Relaxed point defects in InGa3Se5 (P1)

Each is one defect in a periodic cell, named by the atoms that it adds and removes. Nearby atoms may have rearranged, and its site needn't be the most stable one. Unless it was free, the lattice is the bulk crystal's, which may come from another functional.

In in place of one Se atom (Ga18In7Se29, charge +2, atomic moments summing to 0.6 μB), loosely relaxed in r2SCAN+rVV10:
54
Lattice="-4.543 4.7002 8.7392 -6.5164 3.5583 -8.739 -8.8477 -8.2599 0.0003" pbc="T T T"
In -13.459 -2.862 -8.647
Se -12.027 0.279 -6.702
Ga -7.615 0.041 -5.971
Se -8.779 2.211 -5.98
Se -14.316 -4.293 -5.232
Ga -11.026 1.694 -5.057
Ga -4.373 1.785 -4.908
Se -10.949 -2.594 -4.57
Se -8.801 5.686 -4.567
Ga -7.689 3.539 -4.249
Se -7.568 -0.765 -3.653
Ga -13.176 -2.884 -3.609
Se -14.205 -0.681 -3.596
Ga -16.517 -1.078 -2.959
Ga -9.907 -1.063 -2.987
Se -11.071 0.984 -2.801
Se -4.313 0.997 -2.685
Se -14.48 2.71 -2.078
Se -9.628 -5.63 -1.954
Se -7.743 2.729 -2.039
Se -13.085 -3.574 -1.352
Se -10.964 4.693 -1.332
In -6.609 0.199 -0.817
Se -3.631 -1.994 -0.727
Se -16.385 -1.685 -0.653
Ga -13.266 4.313 -0.725
Ga -6.569 4.374 -0.744
Se -9.694 -1.55 -0.643
Ga -9.396 -3.828 -0.516
In -12.951 -0.82 -0.013
In -10.137 2.118 0.098
In -10.312 7.176 0.085
In -3.55 2.119 0.434
Se -13.149 3.132 1.34
Se -6.543 3.169 1.333
Se -9.05 -4.963 1.523
Se -12.224 -3.12 1.983
Se -9.881 5.136 2.095
Ga -14.415 -3.521 2.844
Ga -7.712 -3.434 2.838
Se -8.888 -1.295 2.77
Se -15.533 -1.33 2.911
Se -12.204 0.391 3.471
Se -5.577 0.36 3.476
Ga -11.129 -1.807 3.652
Se -8.904 2.203 4.008
Ga -7.807 0.074 4.47
Ga -14.336 -0.007 4.591
Ga -4.499 1.785 5.116
Ga -11.033 1.68 5.24
Se -5.541 3.985 5.181
Ga -7.879 3.534 5.774
Se -11.206 -2.615 5.853
In -10.19 0.652 7.594

In in place of one Se atom (Ga18In7Se29, charge +4, atomic moments summing to 0.6 μB), loosely relaxed in r2SCAN+rVV10:
54
Lattice="-4.543 4.7002 8.7392 -6.5164 3.5583 -8.739 -8.8477 -8.2599 0.0003" pbc="T T T"
Se -12.021 0.117 -6.791
Ga -7.588 0.044 -5.957
Se -8.74 2.204 -6.026
Se -14.307 -4.294 -5.226
Ga -11.005 1.688 -5.182
Ga -4.325 1.818 -4.895
Se -10.923 -2.618 -4.565
Se -8.784 5.674 -4.575
Ga -7.679 3.518 -4.25
Ga -13.154 -2.895 -3.608
Se -14.171 -0.672 -3.63
Se -7.552 -0.739 -3.61
Ga -16.462 -1.114 -2.988
Ga -9.92 -1.044 -3.005
Se -11.081 1.007 -2.921
Se -4.329 1.031 -2.677
Se -7.778 2.725 -2.034
Se -9.763 -5.637 -1.944
Se -14.528 2.721 -1.927
Se -13.067 -3.572 -1.34
Se -10.956 4.8 -1.303
In -5.552 -3.831 -1.043
In -6.64 0.236 -0.768
Se -3.563 -1.885 -0.663
Se -16.253 -1.676 -0.668
Ga -6.545 4.314 -0.736
Se -9.716 -1.497 -0.649
Ga -13.251 4.371 -0.647
Ga -9.635 -3.786 -0.515
In -7.521 -6.542 -0.319
In -12.917 -0.783 -0.022
In -10.145 2.145 0.118
In -9.985 7.019 0.109
In -3.623 2.072 0.447
Se -13.089 3.122 1.366
Se -6.553 3.149 1.357
Se -9.079 -4.992 1.469
Se -12.202 -3.101 1.975
Se -9.832 5.144 2.099
Ga -14.404 -3.526 2.839
Ga -7.717 -3.48 2.793
Se -8.847 -1.307 2.785
Se -15.507 -1.324 2.867
Se -5.626 0.341 3.52
Ga -11.084 -1.803 3.637
Se -12.163 0.395 3.56
Se -8.932 2.161 4.132
Ga -14.33 -0.034 4.561
Ga -7.824 0.011 4.577
Ga -4.485 1.795 5.103
Se -5.533 3.987 5.173
Ga -11.071 1.725 5.292
Se -11.213 -2.671 5.825
Ga -7.86 3.586 5.799

In in place of one Se atom (Ga18In7Se29, charge -2, atomic moments summing to 0.4 μB), relaxed in r2SCAN+rVV10:
54
Lattice="-4.543 4.7002 8.7392 -6.5164 3.5583 -8.739 -8.8477 -8.2599 0.0003" pbc="T T T"
Ga -7.699 0.074 -5.959
Se -8.824 2.284 -5.935
Se -14.337 -4.327 -5.113
Ga -11.115 1.794 -5.09
Ga -4.393 1.713 -4.962
Se -11.077 -2.507 -4.583
Ga -7.74 3.565 -4.167
Se -7.66 -0.657 -3.637
Ga -13.238 -2.859 -3.491
Se -14.192 -0.652 -3.431
Ga -9.985 -1.012 -2.96
Ga -16.5 -1.05 -2.855
Se -11.146 1.06 -2.858
Se -4.461 0.946 -2.736
Se -9.854 -5.491 -2.058
Se -7.623 2.628 -2.026
Se -14.468 2.688 -2.033
Se -10.993 4.609 -1.398
Se -13.122 -3.614 -1.253
Se -6.664 -3.477 -1.327
Se -9.976 -1.472 -0.664
Ga -13.322 4.314 -0.736
Ga -6.617 4.345 -0.683
Se -16.537 -1.765 -0.604
Se -3.182 -1.722 -0.642
Ga -9.029 -3.766 -0.385
In -9.923 1.972 -0.179
In -12.948 -0.814 -0.082
In -3.101 1.965 -0.091
In -6.138 -0.923 0.049
In -16.819 2.229 -0.048
In -10.65 7.321 -0.031
In -8.901 -5.969 1.228
Se -13.285 3.206 1.374
Se -6.672 3.218 1.409
Se -5.645 -3.123 2.027
Se -12.16 -3.114 2.078
Se -9.997 5.142 2.051
Ga -7.988 -3.837 2.687
Ga -14.404 -3.49 2.784
Se -15.589 -1.311 2.797
Se -8.947 -1.381 2.865
Se -5.642 0.457 3.428
Se -12.273 0.414 3.492
Ga -11.153 -1.771 3.789
Se -8.946 2.182 4.14
Se -2.261 2.186 4.192
Ga -14.496 0.032 4.534
Ga -7.849 0 4.522
Ga -11.166 1.819 5.143
Ga -4.518 1.813 5.098
Se -5.536 4.027 5.124
Ga -7.848 3.592 5.809
Se -11.288 -2.619 6.006

In in place of one Ga atom (Ga17In7Se30, charge -2), loosely relaxed in r2SCAN+rVV10:
54
Lattice="-4.543 4.7002 8.7392 -6.5164 3.5583 -8.739 -8.8477 -8.2599 0.0003" pbc="T T T"
Se -12.054 0.288 -6.794
Se -8.587 2.157 -5.988
Ga -7.472 0.014 -5.842
Ga -10.918 1.807 -5.308
Se -14.335 -4.279 -5.247
Ga -4.407 1.779 -4.908
Se -11.015 -2.539 -4.616
Ga -7.733 3.627 -4.232
Ga -13.231 -2.853 -3.636
Se -14.289 -0.672 -3.644
Se -7.632 -0.638 -3.496
Ga -16.624 -1.146 -2.998
Ga -9.995 -0.991 -3.002
Se -11.155 1.091 -3.024
Se -4.455 1.037 -2.681
Se -7.613 2.654 -2.087
Se -9.964 -5.579 -2.007
Se -14.485 2.417 -1.597
Se -13.15 -3.532 -1.378
Se -11.027 4.582 -1.394
Se -6.622 -3.633 -1.343
Ga -6.62 4.391 -0.785
Ga -8.972 -3.822 -0.745
Se -3.224 -1.799 -0.67
Se -16.459 -1.688 -0.673
Se -9.945 -1.605 -0.711
Ga -13.3 4.221 -0.555
In -9.999 2.04 -0.33
In -13 -0.824 -0.064
In -16.934 1.959 -0.088
In -6.097 -0.962 0.011
In -10.601 7.224 -0.036
In -3.39 2.226 0.633
Se -6.536 3.226 1.311
Se -8.996 -4.905 1.393
Se -13.173 3.182 1.577
Se -12.217 -3.032 2.027
Se -9.814 5.113 2.075
Se -5.082 0.421 2.701
Ga -14.433 -3.483 2.833
Ga -7.782 -3.425 2.773
Se -15.576 -1.297 2.869
Se -8.848 -1.232 2.909
Se -12.267 0.397 3.523
Ga -11.081 -1.77 3.742
Se -9.095 2.27 4.153
Se -2.459 2.086 4.272
Ga -14.448 0.005 4.593
In -7.603 0.147 4.922
Ga -5.25 1.379 4.997
Se -5.594 3.849 5.072
Ga -11.214 1.836 5.166
Ga -7.923 3.649 5.801
Se -11.314 -2.651 5.914

In in place of one Ga atom (Ga17In7Se30, charge -1, atomic moments summing to 0.6 μB), relaxed in r2SCAN+rVV10:
54
Lattice="-4.543 4.7002 8.7392 -6.5164 3.5583 -8.739 -8.8477 -8.2599 0.0003" pbc="T T T"
Se -12.089 0.377 -6.712
Ga -7.58 0.078 -5.869
Se -8.762 2.229 -5.94
Se -14.365 -4.279 -5.242
Ga -11.022 1.779 -5.082
Ga -4.416 1.789 -4.951
Se -11.036 -2.531 -4.599
Ga -7.731 3.594 -4.211
Se -14.277 -0.66 -3.652
Ga -13.251 -2.862 -3.627
Se -7.642 -0.646 -3.534
Ga -16.574 -1.055 -2.931
Ga -9.966 -1.055 -2.942
Se -11.155 0.997 -2.843
Se -4.476 0.988 -2.733
Se -7.633 2.667 -2.066
Se -9.892 -5.604 -2.039
Se -14.385 2.31 -1.604
Se -6.539 -3.617 -1.367
Se -13.167 -3.515 -1.353
Se -11.054 4.618 -1.401
Ga -8.872 -3.883 -0.728
Se -3.253 -1.799 -0.7
Se -9.87 -1.692 -0.666
Ga -6.644 4.391 -0.736
Se -16.494 -1.686 -0.649
Ga -13.367 4.228 -0.631
In -9.944 2.058 -0.208
In -6.134 -0.967 0.001
In -12.869 -0.812 0.015
In -16.758 1.914 -0.028
In -3.328 2.138 -0.042
In -10.635 7.314 -0.025
Se -6.652 3.206 1.332
Se -8.923 -5.043 1.359
Se -13.2 3.213 1.518
Se -12.239 -3.113 2.031
Se -9.922 5.183 2.045
Ga -7.849 -3.47 2.747
Ga -14.461 -3.511 2.785
Se -15.589 -1.306 2.838
Se -8.985 -1.314 2.794
Se -5.41 0.432 3.24
Se -12.293 0.392 3.519
Ga -11.171 -1.812 3.73
Se -9.082 2.307 4.045
Se -2.289 2.188 4.165
Ga -14.486 0.016 4.557
In -7.727 0.03 4.802
Ga -4.539 1.75 5.053
Ga -11.178 1.845 5.126
Se -5.59 3.957 5.093
Ga -7.925 3.582 5.76
Se -11.312 -2.613 5.948

In in place of one Ga atom (Ga17In7Se30, charge -3, atomic moments summing to 0.6 μB), relaxed in r2SCAN+rVV10:
54
Lattice="-4.543 4.7002 8.7392 -6.5164 3.5583 -8.739 -8.8477 -8.2599 0.0003" pbc="T T T"
Se -12.115 0.288 -6.81
Se -8.585 2.163 -5.984
Ga -7.475 0.015 -5.829
Ga -10.973 1.853 -5.375
Se -14.343 -4.278 -5.21
Ga -4.414 1.776 -4.849
Se -11.036 -2.496 -4.625
Ga -7.746 3.615 -4.221
Se -14.308 -0.65 -3.665
Ga -13.237 -2.828 -3.619
Se -7.579 -0.668 -3.493
Se -11.103 1.138 -3.054
Ga -16.635 -1.122 -2.983
Ga -9.963 -0.958 -3.018
Se -4.454 1.003 -2.639
Se -10.006 -5.557 -2.055
Se -7.647 2.669 -2.068
Se -14.445 2.438 -1.574
Se -6.626 -3.688 -1.369
Se -13.161 -3.541 -1.373
Se -11.006 4.666 -1.19
Ga -8.976 -3.835 -0.781
Ga -6.634 4.403 -0.77
Se -16.463 -1.669 -0.667
Se -9.955 -1.611 -0.736
Se -3.262 -1.783 -0.634
Ga -13.312 4.257 -0.525
In -10.04 2.11 -0.272
In -12.999 -0.827 -0.078
In -16.848 1.938 -0.085
In -6.212 -0.93 0.021
In -10.623 7.273 0.07
In -3.349 2.163 0.665
Se -9.004 -4.975 1.335
Se -6.614 3.239 1.318
Se -13.233 3.208 1.615
Se -12.273 -3.067 2.029
Se -9.809 5.132 2.12
Se -5.053 0.441 2.498
Ga -7.85 -3.458 2.725
Se -8.936 -1.292 2.818
Ga -14.483 -3.491 2.854
Se -15.602 -1.278 2.872
Se -12.259 0.393 3.49
Ga -11.125 -1.8 3.714
Se -8.996 2.18 4.19
Se -2.437 2.104 4.257
Ga -14.451 0.049 4.557
In -7.375 -0.04 4.795
Ga -5.024 1.372 5.013
Ga -11.147 1.793 5.146
Se -5.592 3.9 5.096
Ga -7.9 3.614 5.825
Se -11.316 -2.633 5.916

One In vacancy (Ga36In11Se60, charge -1), relaxed in r2SCAN+rVV10:
107
Lattice="-2.3313 -11.8182 8.7393 -11.1787 4.6997 8.7394 -13.1521 3.5578 -8.7388" pbc="T T T"
Ga -11.071 1.762 -4.989
Ga -14.392 3.56 -4.188
Se -14.28 -0.685 -3.622
Ga -17.677 5.357 -3.619
Ga -9.944 -1.088 -2.93
Se -11.159 0.945 -2.778
Se -4.525 0.945 -2.776
Se -14.303 2.64 -2.036
Se -17.595 4.684 -1.353
Se -13.169 -3.572 -1.348
Ga -15.503 -3.893 -0.72
Se -9.841 -1.715 -0.654
Ga -19.928 4.365 -0.722
Ga -13.3 4.376 -0.723
Se -16.475 -1.697 -0.649
Se -20.911 6.556 -0.647
In -12.139 -6.182 -0.129
In -16.595 2.062 -0.134
In -9.96 2.054 -0.14
In -6.164 -0.995 -0.042
In -19.427 -0.901 0.01
In -12.767 -0.908 0.011
Se -15.474 -5.047 1.361
Se -8.911 -5.019 1.379
Se -19.895 3.204 1.358
Se -13.264 3.204 1.355
Se -18.836 -3.119 2.034
Se -12.201 -3.123 2.049
Se -23.249 5.138 2.041
Se -16.62 5.148 2.038
Se -5.557 -3.157 2.053
Ga -14.448 -3.481 2.792
Ga -7.805 -3.506 2.784
Ga -1.161 -3.515 2.773
Se -15.6 -1.303 2.832
Se -8.964 -1.31 2.832
Se -2.327 -1.324 2.824
Ga -18.853 4.754 2.789
Se -20.016 6.947 2.826
Se -14.505 -7.868 3.512
Se -7.872 -7.861 3.513
Se -18.914 0.388 3.534
Se -12.293 0.397 3.513
Se -5.656 0.392 3.508
Ga -4.571 -1.81 3.743
Ga -17.833 -1.828 3.78
Ga -11.198 -1.793 3.756
Se -4.528 -6.1 4.146
Se -22.221 2.157 4.146
Se -17.797 -6.103 4.151
Se -11.168 -6.097 4.156
Se -15.593 2.157 4.151
Se -8.952 2.162 4.151
Ga -10.082 -8.249 4.558
Ga -21.125 0.006 4.56
Ga -14.501 -0.004 4.593
Ga -7.868 0.009 4.554
Ga -13.389 -6.442 5.124
Ga -6.745 -6.444 5.124
Se -21.027 -4.247 5.123
Se -14.407 -4.241 5.118
Se -7.773 -4.24 5.126
Ga -24.43 1.811 5.128
Ga -11.169 1.806 5.128
Se -18.821 4.011 5.117
Se -12.196 4.014 5.117
Ga -17.792 1.795 5.177
Ga -16.725 -4.604 5.811
Ga -10.08 -4.636 5.821
Ga -3.436 -4.644 5.805
Ga -14.509 3.601 5.808
Se -17.868 -2.565 5.992
Se -11.301 -2.609 5.971
Se -4.644 -2.611 5.965
Se -9.994 -9.173 6.708
Se -3.365 -9.178 6.705
Se -21.056 -0.912 6.709
Se -14.549 -0.905 6.719
Se -7.8 -0.914 6.705
Se -13.293 -7.13 7.384
Se -6.65 -7.13 7.386
Se -17.663 1.046 7.397
Se -11.102 1.124 7.388
Ga -8.983 -7.445 8.023
Ga -19.983 0.798 8.018
Ga -13.465 0.772 7.986
Se -16.589 -5.253 8.09
Se -9.967 -5.256 8.103
Se -14.379 3.003 8.096
In -5.67 -9.773 8.606
In -10.12 -1.481 8.612
In -19.523 -4.42 8.699
In -12.948 -4.444 8.731
In -10.722 3.787 8.73
Se -8.957 -8.611 10.101
Se -13.365 -0.361 10.087
Se -12.319 -6.684 10.781
Ga -14.559 -7.063 11.528
Ga -7.916 -7.056 11.53
Se -15.714 -4.872 11.568
Se -9.082 -4.872 11.574
Se -12.404 -3.168 12.259
Ga -17.95 -5.357 12.492
Ga -11.316 -5.367 12.494
Ga -14.623 -3.551 13.297
Ga -10.185 -8.203 14.547
Se -11.394 -6.17 14.71
